Relaxed structures from a DFT study of CCHCHCCCHCC adsorbed on Ir(211)

They can include metastable forms and reference structures, such as a clean host or a free molecule. Learned potentials proposed many of the starting structures, and made any amorphous part.

A slab (C8H3Ir72), relaxed in rev-vdW-DF2 with the first 36 atoms held:
83
Lattice="10.5678 0 0 -2.1136 10.3543 0 0 0 25" pbc="T T F"
Ir 9.511 0.863 6
Ir 7.397 2.589 6
Ir 5.284 4.314 6
Ir 3.17 6.04 6
Ir 1.057 7.766 6
Ir -1.057 9.492 6
Ir 3.523 0 6.788
Ir 1.409 1.726 6.788
Ir -0.705 3.451 6.788
Ir 7.75 5.177 6.788
Ir 5.636 6.903 6.788
Ir 3.523 8.629 6.788
Ir 5.988 0.863 7.575
Ir 3.875 2.589 7.575
Ir 1.761 4.314 7.575
Ir -0.352 6.04 7.575
Ir 8.102 7.766 7.575
Ir 5.988 9.492 7.575
Ir 0 0 8.363
Ir 8.454 1.726 8.363
Ir 6.341 3.451 8.363
Ir 4.227 5.177 8.363
Ir 2.114 6.903 8.363
Ir 0 8.629 8.363
Ir 2.466 0.863 9.151
Ir 0.352 2.589 9.151
Ir 8.806 4.314 9.151
Ir 6.693 6.04 9.151
Ir 4.579 7.766 9.151
Ir 2.466 9.492 9.151
Ir 7.045 0 9.938
Ir 4.932 1.726 9.938
Ir 2.818 3.451 9.938
Ir 0.705 5.177 9.938
Ir -1.409 6.903 9.938
Ir 7.045 8.629 9.938
Ir 9.486 0.853 10.689
Ir 7.377 2.574 10.715
Ir 5.277 4.303 10.705
Ir 3.16 6.014 10.71
Ir 1.039 7.748 10.715
Ir -1.074 9.483 10.691
Ir 1.388 1.705 11.491
Ir 9.851 3.44 11.466
Ir 7.736 5.153 11.471
Ir 5.62 6.874 11.47
Ir 3.501 8.6 11.469
Ir 1.381 10.341 11.477
Ir 8.101 7.739 12.228
Ir 5.986 9.498 12.248
Ir 5.987 0.883 12.261
Ir 3.884 2.587 12.252
Ir 1.768 4.321 12.281
Ir -0.33 6.03 12.273
Ir 10.546 0.032 13.109
Ir 8.459 1.744 13.139
Ir 6.345 3.466 13.143
Ir 4.224 5.174 13.113
Ir 2.117 6.895 13.095
Ir 0.016 8.626 13.094
Ir 0.305 2.603 13.787
Ir 8.79 4.309 13.787
Ir 6.671 6.035 13.796
Ir 4.574 7.76 13.788
Ir 2.516 9.484 13.795
Ir 2.464 0.827 13.95
Ir 4.902 1.663 14.505
Ir 7.004 8.604 14.518
Ir 4.9 10.294 14.498
Ir 2.764 3.357 14.574
Ir 9.155 6.918 14.589
Ir 0.68 5.183 14.723
C -1.567 9.162 14.658
C -0.319 9.664 15.193
C 2.084 4.343 16.005
C -0.091 7.457 16.048
C 0.318 8.798 16.136
C 0.603 6.308 16.398
H 1.169 9.111 16.748
C 2.179 4.836 17.318
C 1.362 5.932 17.532
H 2.877 4.424 18.049
H 1.32 6.49 18.471

A slab (C8H3Ir72), relaxed in rev-vdW-DF2 with the first 36 atoms held:
83
Lattice="10.5678 0 0 -2.1136 10.3543 0 0 0 25" pbc="T T F"
Ir 9.511 0.863 6
Ir 7.397 2.589 6
Ir 5.284 4.314 6
Ir 3.17 6.04 6
Ir 1.057 7.766 6
Ir -1.057 9.492 6
Ir 3.523 0 6.788
Ir 1.409 1.726 6.788
Ir -0.705 3.451 6.788
Ir 7.75 5.177 6.788
Ir 5.636 6.903 6.788
Ir 3.523 8.629 6.788
Ir 5.988 0.863 7.575
Ir 3.875 2.589 7.575
Ir 1.761 4.314 7.575
Ir -0.352 6.04 7.575
Ir 8.102 7.766 7.575
Ir 5.988 9.492 7.575
Ir 0 0 8.363
Ir 8.454 1.726 8.363
Ir 6.341 3.451 8.363
Ir 4.227 5.177 8.363
Ir 2.114 6.903 8.363
Ir 0 8.629 8.363
Ir 2.466 0.863 9.151
Ir 0.352 2.589 9.151
Ir 8.806 4.314 9.151
Ir 6.693 6.04 9.151
Ir 4.579 7.766 9.151
Ir 2.466 9.492 9.151
Ir 7.045 0 9.938
Ir 4.932 1.726 9.938
Ir 2.818 3.451 9.938
Ir 0.705 5.177 9.938
Ir -1.409 6.903 9.938
Ir 7.045 8.629 9.938
Ir 9.498 0.846 10.692
Ir 7.378 2.58 10.699
Ir 5.264 4.311 10.716
Ir 3.157 6.023 10.721
Ir 1.047 7.741 10.71
Ir -1.078 9.47 10.716
Ir 1.393 1.697 11.477
Ir 9.847 3.426 11.457
Ir 7.723 5.167 11.464
Ir 5.615 6.901 11.464
Ir 3.509 8.615 11.465
Ir 1.382 10.34 11.479
Ir 5.986 0.861 12.262
Ir 3.883 2.609 12.268
Ir 1.787 4.287 12.298
Ir -0.337 6.041 12.258
Ir 8.096 7.774 12.273
Ir 5.96 9.506 12.254
Ir 8.408 1.787 13.018
Ir 10.535 0.024 13.139
Ir 6.309 3.446 13.11
Ir 4.237 5.2 13.142
Ir 0.019 8.598 13.107
Ir 2.134 6.896 13.171
Ir 2.474 0.765 13.826
Ir 8.776 4.347 13.788
Ir 6.687 6.017 13.785
Ir 4.576 7.794 13.8
Ir 2.451 9.431 13.756
Ir 0.226 2.65 13.867
Ir 0.627 5.139 14.518
Ir 9.111 6.847 14.505
Ir 4.965 1.617 14.595
Ir 2.701 3.359 14.592
Ir 7.028 8.58 14.552
Ir 7.322 0.176 14.788
C 9.387 0.167 15.082
C 0.004 1.015 15.123
C 1.315 0.734 15.775
C 2.389 1.696 15.765
C 6.189 1.062 16.064
C 3.729 1.812 16.209
H -0.694 10.175 16.375
C 5.71 1.238 17.394
C 4.392 1.657 17.475
H 6.314 0.998 18.272
H 3.865 1.774 18.426

A slab (C8H3Ir72), relaxed in rev-vdW-DF2 with the first 36 atoms held:
83
Lattice="10.5678 0 0 -2.1136 10.3543 0 0 0 25" pbc="T T F"
Ir 9.511 0.863 6
Ir 7.397 2.589 6
Ir 5.284 4.314 6
Ir 3.17 6.04 6
Ir 1.057 7.766 6
Ir -1.057 9.492 6
Ir 3.523 0 6.788
Ir 1.409 1.726 6.788
Ir -0.705 3.451 6.788
Ir 7.75 5.177 6.788
Ir 5.636 6.903 6.788
Ir 3.523 8.629 6.788
Ir 5.988 0.863 7.575
Ir 3.875 2.589 7.575
Ir 1.761 4.314 7.575
Ir -0.352 6.04 7.575
Ir 8.102 7.766 7.575
Ir 5.988 9.492 7.575
Ir 0 0 8.363
Ir 8.454 1.726 8.363
Ir 6.341 3.451 8.363
Ir 4.227 5.177 8.363
Ir 2.114 6.903 8.363
Ir 0 8.629 8.363
Ir 2.466 0.863 9.151
Ir 0.352 2.589 9.151
Ir 8.806 4.314 9.151
Ir 6.693 6.04 9.151
Ir 4.579 7.766 9.151
Ir 2.466 9.492 9.151
Ir 7.045 0 9.938
Ir 4.932 1.726 9.938
Ir 2.818 3.451 9.938
Ir 0.705 5.177 9.938
Ir -1.409 6.903 9.938
Ir 7.045 8.629 9.938
Ir 9.508 0.856 10.702
Ir 7.394 2.567 10.703
Ir 5.271 4.291 10.689
Ir 3.152 6.032 10.707
Ir 1.051 7.766 10.704
Ir -1.059 9.48 10.711
Ir 1.386 1.707 11.468
Ir 9.832 3.449 11.503
Ir 7.727 5.153 11.505
Ir 5.625 6.89 11.45
Ir 3.514 8.604 11.498
Ir 1.389 10.338 11.476
Ir 1.738 4.315 12.243
Ir 8.104 7.762 12.239
Ir 5.995 0.856 12.252
Ir 3.868 2.577 12.26
Ir -0.355 6.05 12.255
Ir 6.004 9.492 12.252
Ir 4.213 5.162 13.02
Ir 0.011 0.003 13.142
Ir 8.472 1.696 13.089
Ir 6.37 3.457 13.103
Ir 2.059 6.913 13.108
Ir 0.003 8.637 13.145
Ir 2.459 0.876 13.806
Ir 0.371 2.549 13.791
Ir 2.446 9.509 13.807
Ir 6.656 6.091 13.858
Ir 4.516 7.769 13.933
Ir 8.728 4.221 14.022
Ir 7.031 8.635 14.511
Ir 4.888 10.271 14.504
Ir 4.982 1.676 14.582
Ir 2.766 3.505 14.567
Ir 0.691 5.114 14.572
Ir 9.086 6.919 14.559
C 4.818 5.989 14.85
C 6.277 3.255 15.166
C 4.25 4.744 15.248
C 7.582 3.639 15.599
C -0.969 5.28 15.637
C 4.997 3.591 15.798
H 4.889 3.432 16.879
C 7.995 4.06 16.886
C 9.077 4.92 16.915
H 7.444 3.778 17.788
H -1.09 5.36 17.831

A slab (C8H3Ir72), relaxed in rev-vdW-DF2 with the first 36 atoms held:
83
Lattice="10.5678 0 0 -2.1136 10.3543 0 0 0 25" pbc="T T F"
Ir 9.511 0.863 6
Ir 7.397 2.589 6
Ir 5.284 4.314 6
Ir 3.17 6.04 6
Ir 1.057 7.766 6
Ir -1.057 9.492 6
Ir 3.523 0 6.788
Ir 1.409 1.726 6.788
Ir -0.705 3.451 6.788
Ir 7.75 5.177 6.788
Ir 5.636 6.903 6.788
Ir 3.523 8.629 6.788
Ir 5.988 0.863 7.575
Ir 3.875 2.589 7.575
Ir 1.761 4.314 7.575
Ir -0.352 6.04 7.575
Ir 8.102 7.766 7.575
Ir 5.988 9.492 7.575
Ir 0 0 8.363
Ir 8.454 1.726 8.363
Ir 6.341 3.451 8.363
Ir 4.227 5.177 8.363
Ir 2.114 6.903 8.363
Ir 0 8.629 8.363
Ir 2.466 0.863 9.151
Ir 0.352 2.589 9.151
Ir 8.806 4.314 9.151
Ir 6.693 6.04 9.151
Ir 4.579 7.766 9.151
Ir 2.466 9.492 9.151
Ir 7.045 0 9.938
Ir 4.932 1.726 9.938
Ir 2.818 3.451 9.938
Ir 0.705 5.177 9.938
Ir -1.409 6.903 9.938
Ir 7.045 8.629 9.938
Ir 9.488 0.853 10.692
Ir 7.378 2.577 10.723
Ir 5.278 4.308 10.702
Ir 3.162 6.018 10.721
Ir 1.05 7.739 10.697
Ir -1.064 9.482 10.7
Ir 1.391 1.696 11.478
Ir 9.844 3.435 11.45
Ir 7.722 5.152 11.477
Ir 5.617 6.87 11.478
Ir 3.511 8.603 11.455
Ir 1.383 10.327 11.484
Ir 3.867 2.575 12.219
Ir 8.094 7.764 12.222
Ir 5.993 0.875 12.263
Ir 1.77 4.322 12.262
Ir -0.36 6.067 12.28
Ir 6.009 9.493 12.255
Ir 10.537 0.037 13.144
Ir 8.447 1.727 13.116
Ir 2.113 6.893 13.112
Ir 6.338 3.479 13.236
Ir 4.254 5.178 13.238
Ir 0.043 8.607 13.16
Ir 0.316 2.611 13.795
Ir 8.836 4.277 13.77
Ir 6.688 6.049 13.843
Ir 4.53 7.779 13.77
Ir 2.507 9.465 13.801
Ir 2.444 0.841 13.944
Ir 4.878 1.667 14.521
Ir 2.774 3.387 14.522
Ir 0.674 5.095 14.504
Ir 4.891 10.285 14.498
Ir -1.363 6.82 14.602
Ir 7 8.65 14.602
C -0.862 9.727 14.65
C 4.859 3.799 14.87
C -1.668 8.864 15.453
C 6.732 6.082 15.853
C 7.591 7.199 16.019
C 5.195 4.2 16.217
C 8.808 7.845 16.487
C 6.018 5.217 16.687
H 4.712 3.587 16.988
H -1.152 7.678 17.379
H 6.106 5.336 17.772

A slab (C8H3Ir72), relaxed in rev-vdW-DF2 with the first 36 atoms held:
83
Lattice="10.5678 0 0 -2.1136 10.3543 0 0 0 25" pbc="T T F"
Ir 9.511 0.863 6
Ir 7.397 2.589 6
Ir 5.284 4.314 6
Ir 3.17 6.04 6
Ir 1.057 7.766 6
Ir -1.057 9.492 6
Ir 3.523 0 6.788
Ir 1.409 1.726 6.788
Ir -0.705 3.451 6.788
Ir 7.75 5.177 6.788
Ir 5.636 6.903 6.788
Ir 3.523 8.629 6.788
Ir 5.988 0.863 7.575
Ir 3.875 2.589 7.575
Ir 1.761 4.314 7.575
Ir -0.352 6.04 7.575
Ir 8.102 7.766 7.575
Ir 5.988 9.492 7.575
Ir 0 0 8.363
Ir 8.454 1.726 8.363
Ir 6.341 3.451 8.363
Ir 4.227 5.177 8.363
Ir 2.114 6.903 8.363
Ir 0 8.629 8.363
Ir 2.466 0.863 9.151
Ir 0.352 2.589 9.151
Ir 8.806 4.314 9.151
Ir 6.693 6.04 9.151
Ir 4.579 7.766 9.151
Ir 2.466 9.492 9.151
Ir 7.045 0 9.938
Ir 4.932 1.726 9.938
Ir 2.818 3.451 9.938
Ir 0.705 5.177 9.938
Ir -1.409 6.903 9.938
Ir 7.045 8.629 9.938
Ir 9.497 0.856 10.713
Ir 7.38 2.576 10.717
Ir 5.267 4.292 10.712
Ir 3.158 6.024 10.712
Ir 1.042 7.747 10.711
Ir -1.074 9.474 10.701
Ir 1.391 1.705 11.464
Ir 9.84 3.437 11.463
Ir 7.728 5.16 11.459
Ir 5.62 6.883 11.461
Ir 3.521 8.61 11.456
Ir 1.4 10.315 11.481
Ir 6.022 0.849 12.285
Ir 3.899 2.591 12.258
Ir 1.758 4.334 12.27
Ir -0.355 6.054 12.271
Ir 8.131 7.753 12.291
Ir 5.979 9.509 12.256
Ir 0.002 0.006 13.101
Ir 8.457 1.746 13.131
Ir 4.244 5.148 13.115
Ir -0.024 8.659 13.075
Ir 6.356 3.465 13.167
Ir 2.065 6.879 13.162
Ir 2.464 0.869 13.785
Ir 0.346 2.574 13.777
Ir 8.792 4.334 13.787
Ir 6.673 6.028 13.765
Ir 4.528 7.717 13.867
Ir 2.444 9.536 13.861
Ir 4.887 1.684 14.509
Ir 2.764 3.379 14.502
Ir 0.655 5.057 14.527
Ir 7 8.52 14.502
Ir 7.04 0.066 14.64
Ir -1.341 6.95 14.69
C 2.734 7.747 14.841
C 6.094 9.797 16.004
C 2.361 7.785 16.216
C -0.162 7.436 16.264
C 7.159 9.088 16.431
C -1.432 7.826 16.516
C 1.119 7.635 16.818
H 3.178 8.068 16.892
C 8.239 8.655 17.193
H 1.103 7.837 17.895
H 8.422 9.002 18.215
